Relaxed crystal structures

Na2InAlSe4 (I-42m), relaxed in r2SCAN:
{"group": "I-42m", "cell": {"a": 7.667, "c": 6.611}, "sites": [["In", "2a", 0, 0, 0], ["Al", "2b", 0, 0, 0.5], ["Na", "4c", 0, 0.5, 0], ["Se", "8i", 0.1743, 0.1743, 0.2725]]}

Na2ScInSe4 (P2/m), relaxed in r2SCAN:
{"group": "P2/m", "cell": {"a": 6.891, "b": 3.951, "c": 7.292, "beta": 108.62}, "sites": [["In", "1a", 0, 0, 0], ["Sc", "1e", 0.5, 0.5, 0], ["Na", "1f", 0, 0.5, 0.5], ["Na", "1g", 0.5, 0, 0.5], ["Se", "2m", 0.7342, 0, 0.2223], ["Se", "2n", 0.2419, 0.5, 0.2209]]}

Li2LaInSe4 (I-42m), relaxed in r2SCAN:
{"group": "I-42m", "cell": {"a": 7.022, "c": 7.849}, "sites": [["In", "2a", 0, 0, 0], ["La", "2b", 0, 0, 0.5], ["Li", "4d", 0, 0.5, 0.25], ["Se", "8i", 0.2148, 0.2148, 0.1837]]}

LiBaMgInSe4 (I-4), relaxed in r2SCAN:
{"group": "I-4", "cell": {"a": 7.139, "c": 8.698}, "sites": [["In", "2a", 0, 0, 0], ["Ba", "2b", 0, 0, 0.5], ["Li", "2c", 0, 0.5, 0.25], ["Mg", "2d", 0, 0.5, 0.75], ["Se", "8g", 0.2138, 0.2053, 0.1704]]}

LiBaCdInSe4 (I-4), relaxed in r2SCAN:
{"group": "I-4", "cell": {"a": 7.212, "c": 8.667}, "sites": [["In", "2a", 0, 0, 0], ["Ba", "2b", 0, 0, 0.5], ["Li", "2c", 0, 0.5, 0.25], ["Cd", "2d", 0, 0.5, 0.75], ["Se", "8g", 0.2068, 0.2101, 0.169]]}

LiSrCdInSe4 (I-4), relaxed in r2SCAN:
{"group": "I-4", "cell": {"a": 7.088, "c": 8.595}, "sites": [["In", "2a", 0, 0, 0], ["Sr", "2b", 0, 0, 0.5], ["Li", "2c", 0, 0.5, 0.25], ["Cd", "2d", 0, 0.5, 0.75], ["Se", "8g", 0.2123, 0.2193, 0.1632]]}

Li2AcInSe4 (I-42m), relaxed in r2SCAN:
{"group": "I-42m", "cell": {"a": 7.085, "c": 8.069}, "sites": [["In", "2a", 0, 0, 0], ["Ac", "2b", 0, 0, 0.5], ["Li", "4d", 0, 0.5, 0.25], ["Se", "8i", 0.2121, 0.2121, 0.1811]]}

BaCuMgInSe4 (I-4), relaxed in r2SCAN:
{"group": "I-4", "cell": {"a": 6.991, "c": 8.794}, "sites": [["In", "2a", 0, 0, 0], ["Ba", "2b", 0, 0, 0.5], ["Cu", "2c", 0, 0.5, 0.25], ["Mg", "2d", 0, 0.5, 0.75], ["Se", "8g", 0.2052, 0.2153, 0.174]]}

Li2AcInSe4 (Ama2), relaxed in r2SCAN:
{"group": "Ama2", "cell": {"a": 11.031, "b": 10.889, "c": 6.931}, "sites": [["Ac", "4a", 0, 0, 0], ["In", "4b", 0.25, 0.1531, 0.4313], ["Li", "8c", 0.1285, 0.2917, 0.9159], ["Se", "4b", 0.25, 0.9456, 0.2365], ["Se", "4b", 0.25, 0.0977, 0.7924], ["Se", "8c", 0.0672, 0.2545, 0.2597]]}

Li2AcInSe4 (P3121), relaxed in r2SCAN:
{"group": "P3_121", "cell": {"a": 6.736, "c": 16.391}, "sites": [["In", "3a", 0.7418, 0, "1/3"], ["Ac", "3b", 0.5177, 0, "5/6"], ["Li", "6c", 0.5662, 0.8941, 0.075], ["Se", "6c", 0.4622, 0.5086, 0.1235], ["Se", "6c", 0.8544, 0.2126, 0.995]]}
